Relaxed structures: Fm-3m Al(110) on I-42d ZnSnSb2(110)

11 cells of Al(110) on 2 of ZnSnSb2(110), with [3-3-2] along [1-10]; the film is strained by −4.4% and −4.7% in the plane and +5.2% along its normal. The learned potential PET-MAD placed the film on the substrate, for up to three pairs of terminations. DFT then relaxed up to 6 Å on each side of the interface, with the rest of the substrate held and the rest of the film rigid, and the same atoms of each slab alone.

The interface (Al99Sb40Sn20Zn20), relaxed in r2SCAN+rVV10:
179
Lattice="5.1222 7.2678 0 -10.3122 7.2678 0 0 0 48" pbc="T T F"
Sb -9.178 6.548 6.848
Sb -1.461 6.548 6.848
Sb -6.647 10.028 6.889
Sb 1.07 10.028 6.889
Sn -1.621 3.931 7.643
Zn -6.886 7.476 7.65
Zn 0.831 7.476 7.65
Sn -4.216 11.199 7.643
Sb -5.071 6.464 9.235
Sb 2.646 6.464 9.235
Zn -2.51 7.201 9.196
Zn -5.105 14.468 9.196
Sn -5.165 3.642 9.332
Sn 2.552 3.642 9.332
Sb -0.058 2.574 9.495
Sb -2.653 9.842 9.495
Sb -1.382 6.269 11.426
Sb -3.977 13.537 11.426
Zn -1.298 3.634 11.563
Sn -6.454 7.268 11.563
Sn 1.264 7.268 11.563
Zn -3.892 10.902 11.563
Sb -3.798 2.823 11.682
Sb -6.394 10.09 11.682
Sb 0.06 2.823 13.667
Sb -2.535 10.09 13.667
Sn 0 0 13.786
Zn -5.156 3.634 13.786
Zn 2.561 3.634 13.786
Sn -2.595 7.268 13.786
Sb -5.233 6.262 13.905
Sb 2.484 6.262 13.905
Sb -6.531 9.896 15.89
Sb 1.187 9.896 15.89
Sn -1.298 3.634 16.009
Zn -6.454 7.268 16.009
Zn 1.264 7.268 16.009
Sn -3.892 10.902 16.009
Sb -8.955 6.457 16.128
Sb -1.238 6.457 16.128
Sb -5.096 6.457 18.113
Sb 2.621 6.457 18.113
Zn 0 0 18.232
Sn -5.156 3.634 18.232
Sn 2.561 3.634 18.232
Zn -2.595 7.268 18.232
Sb -0.077 2.628 18.351
Sb -2.672 9.896 18.351
Sb -1.374 6.262 20.336
Sb -3.969 13.53 20.336
Zn -1.298 3.634 20.454
Sn -6.454 7.268 20.454
Sn 1.264 7.268 20.454
Zn -3.892 10.902 20.454
Sb -3.798 2.823 20.573
Sb -6.394 10.09 20.573
Sb 0.092 2.794 22.515
Sb -2.521 10.101 22.541
Zn 2.555 3.652 22.652
Sn -2.557 7.275 22.701
Sn 5.105 7.253 22.681
Zn -0.044 10.904 22.653
Sb -5.187 6.245 22.756
Sb 2.457 6.263 22.794
Sb -6.504 9.91 24.72
Sn -1.323 3.559 24.817
Zn -6.446 7.311 24.753
Sb 1.138 9.93 24.785
Zn 1.254 7.322 24.877
Sn -3.879 10.941 24.872
Sb -1.222 6.385 25.049
Sb -8.919 6.523 25.032
Sb 2.761 6.456 26.855
Sb -5.4 6.368 27.012
Zn -2.804 6.902 27.079
Zn -10.208 7.313 27.205
Sb -2.975 9.63 27.238
Sn -7.076 10.934 27.293
Sb -0.434 2.802 27.495
Sn -4.311 3.557 27.521
Al -4.917 10.46 29.02
Al -2.158 4.595 29.119
Al -2.585 1.881 29.298
Al -5.482 7.831 29.339
Al -1.219 9.865 29.304
Al 1.446 3.839 29.378
Al 1.953 6.519 29.376
Al -1.711 7.217 29.401
Al -9.223 8.459 29.442
Al -4.559 13.117 29.368
Al -5.998 5.213 29.46
Al -4.222 3.566 30.826
Al -0.112 5.52 30.814
Al 0.39 8.205 30.792
Al -3.403 8.856 30.832
Al -7.09 9.498 30.768
Al -2.938 11.458 30.807
Al -6.683 12.11 30.814
Al -0.614 2.895 30.891
Al -3.854 6.198 30.85
Al -7.561 6.855 30.884
Al 4.065 7.505 30.882
Al 1.538 3.863 32.329
Al -2.213 4.554 32.338
Al -5.948 5.182 32.344
Al 1.969 6.504 32.324
Al -1.729 7.198 32.291
Al -5.484 7.869 32.336
Al -9.217 8.509 32.318
Al -1.26 9.832 32.296
Al -5.043 10.488 32.317
Al -4.574 13.108 32.298
Al -2.681 1.9 32.354
Al -0.56 2.883 33.811
Al -4.312 3.546 33.822
Al -0.107 5.522 33.802
Al -3.842 6.205 33.795
Al -7.598 6.845 33.8
Al 4.106 7.502 33.786
Al 0.345 8.177 33.805
Al -3.373 8.843 33.791
Al -7.129 9.512 33.815
Al -2.936 11.46 33.797
Al -6.671 12.133 33.806
Al -2.665 1.895 35.294
Al 1.538 3.878 35.294
Al -2.206 4.538 35.294
Al -5.95 5.199 35.294
Al 1.997 6.52 35.294
Al -1.746 7.181 35.294
Al -5.49 7.842 35.294
Al -9.234 8.502 35.294
Al -1.287 9.824 35.294
Al -5.031 10.485 35.294
Al -4.571 13.127 35.294
Al -0.565 2.884 36.779
Al -4.309 3.545 36.779
Al -0.106 5.527 36.779
Al -3.849 6.188 36.779
Al -7.593 6.848 36.779
Al 4.097 7.509 36.779
Al 0.354 8.17 36.779
Al -3.39 8.83 36.779
Al -7.134 9.491 36.779
Al -2.93 11.473 36.779
Al -6.674 12.134 36.779
Al -2.665 1.889 38.251
Al 1.538 3.871 38.251
Al -2.205 4.532 38.251
Al -5.949 5.193 38.251
Al 1.998 6.514 38.251
Al -1.746 7.175 38.251
Al -5.49 7.836 38.251
Al -9.233 8.496 38.251
Al -1.286 9.818 38.251
Al -5.03 10.478 38.251
Al -4.571 13.121 38.251
Al -0.563 2.876 39.757
Al -4.307 3.537 39.757
Al -0.103 5.519 39.757
Al -3.847 6.18 39.757
Al -7.591 6.841 39.757
Al 4.1 7.501 39.757
Al 0.356 8.162 39.757
Al -3.388 8.823 39.757
Al -7.131 9.483 39.757
Al -2.928 11.466 39.757
Al -6.672 12.126 39.757
Al -2.664 1.883 41.214
Al 1.539 3.866 41.214
Al -2.205 4.526 41.214
Al -5.949 5.187 41.214
Al 1.998 6.508 41.214
Al -1.746 7.169 41.214
Al -5.489 7.83 41.214
Al -9.233 8.49 41.214
Al -1.286 9.812 41.214
Al -5.03 10.473 41.214
Al -4.57 13.115 41.214

The strained slab of Fm-3m Al(110) alone (Al99), relaxed in r2SCAN+rVV10:
99
Lattice="5.1222 7.2678 0 -10.3122 7.2678 0 0 0 25.6" pbc="T T F"
Al -2.655 1.899 6.89
Al 1.546 3.882 6.891
Al -2.195 4.542 6.89
Al -5.94 5.203 6.89
Al 2.006 6.524 6.891
Al -1.737 7.185 6.89
Al -5.479 7.846 6.89
Al -9.225 8.506 6.891
Al -1.278 9.828 6.89
Al -5.019 10.488 6.891
Al -4.56 13.131 6.891
Al -0.554 2.891 8.348
Al -4.298 3.552 8.346
Al -0.095 5.534 8.348
Al -3.838 6.195 8.347
Al -7.582 6.856 8.347
Al 4.109 7.516 8.347
Al 0.365 8.177 8.347
Al -3.378 8.838 8.348
Al -7.122 9.498 8.346
Al -2.919 11.48 8.349
Al -6.663 12.141 8.346
Al -2.656 1.903 9.815
Al 1.548 3.885 9.815
Al -2.197 4.545 9.815
Al -5.939 5.206 9.815
Al 2.007 6.528 9.815
Al -1.737 7.188 9.815
Al -5.481 7.849 9.815
Al -9.224 8.51 9.815
Al -1.277 9.831 9.815
Al -5.022 10.492 9.815
Al -4.562 13.135 9.815
Al -0.554 2.896 11.298
Al -4.298 3.557 11.299
Al -0.095 5.539 11.298
Al -3.838 6.2 11.299
Al -7.582 6.861 11.298
Al 4.109 7.521 11.298
Al 0.365 8.182 11.299
Al -3.379 8.843 11.299
Al -7.123 9.503 11.298
Al -2.92 11.486 11.298
Al -6.663 12.146 11.298
Al -2.655 1.908 12.799
Al 1.548 3.891 12.799
Al -2.196 4.551 12.799
Al -5.939 5.212 12.799
Al 2.008 6.533 12.799
Al -1.736 7.194 12.799
Al -5.48 7.855 12.799
Al -9.224 8.515 12.799
Al -1.277 9.837 12.799
Al -5.021 10.498 12.799
Al -4.561 13.14 12.799
Al -0.555 2.897 14.284
Al -4.299 3.558 14.284
Al -0.096 5.54 14.284
Al -3.839 6.201 14.284
Al -7.583 6.861 14.284
Al 4.108 7.522 14.284
Al 0.364 8.183 14.284
Al -3.38 8.844 14.284
Al -7.124 9.504 14.284
Al -2.92 11.486 14.284
Al -6.664 12.147 14.284
Al -2.655 1.902 15.756
Al 1.548 3.884 15.756
Al -2.195 4.545 15.756
Al -5.939 5.206 15.756
Al 2.008 6.527 15.756
Al -1.736 7.188 15.756
Al -5.479 7.849 15.756
Al -9.223 8.509 15.756
Al -1.276 9.831 15.756
Al -5.02 10.492 15.756
Al -4.561 13.134 15.756
Al -0.553 2.889 17.262
Al -4.296 3.55 17.262
Al -0.093 5.532 17.262
Al -3.837 6.193 17.262
Al -7.581 6.854 17.262
Al 4.11 7.514 17.262
Al 0.366 8.175 17.262
Al -3.377 8.836 17.262
Al -7.121 9.497 17.262
Al -2.918 11.479 17.262
Al -6.662 12.139 17.262
Al -2.654 1.896 18.719
Al 1.549 3.879 18.719
Al -2.195 4.539 18.719
Al -5.939 5.2 18.719
Al 2.008 6.521 18.719
Al -1.735 7.182 18.719
Al -5.479 7.843 18.719
Al -9.223 8.504 18.719
Al -1.276 9.825 18.719
Al -5.02 10.486 18.719
Al -4.56 13.129 18.719
